Relaxed structures: I4/mmm Ca2ZnN2(001) on Fm-3m YN(100)

1 cell of Ca2ZnN2(001) on 1 of YN(100), with [100] along [011]; the film is strained by −3.0% and −3.0% in the plane and +1.2% along its normal. The learned potential PET-MAD placed the film on the substrate, for up to three pairs of terminations. DFT then relaxed up to 6 Å on each side of the interface, with the rest of the substrate held and the rest of the film rigid, and the same atoms of each slab alone.

The strained slab of I4/mmm Ca2ZnN2(001) alone (8 Ca, 8 N and 4 Zn atoms), relaxed in r2SCAN+rVV10:
20
Lattice="3.4554 0 0 0 3.4554 0 0 0 38.4" pbc="T T F"
Ca 1.733 1.725 7.632
N 0.005 3.452 7.885
Zn 0.005 3.451 9.712
N 0.006 3.449 11.534
Ca 1.733 1.721 11.77
Ca 0.005 3.449 13.967
N 1.733 1.721 14.202
Zn 1.733 1.722 16.029
N 1.733 1.721 17.857
Ca 0.005 3.449 18.089
Ca 1.733 1.721 20.311
N 0.006 3.449 20.545
Zn 0.005 3.449 22.372
N 0.005 3.449 24.2
Ca 1.733 1.721 24.433
Ca 0.006 3.448 26.63
N 1.734 1.72 26.851
Zn 1.733 1.723 28.671
N 1.73 1.723 30.496
Ca 0.005 3.451 30.78
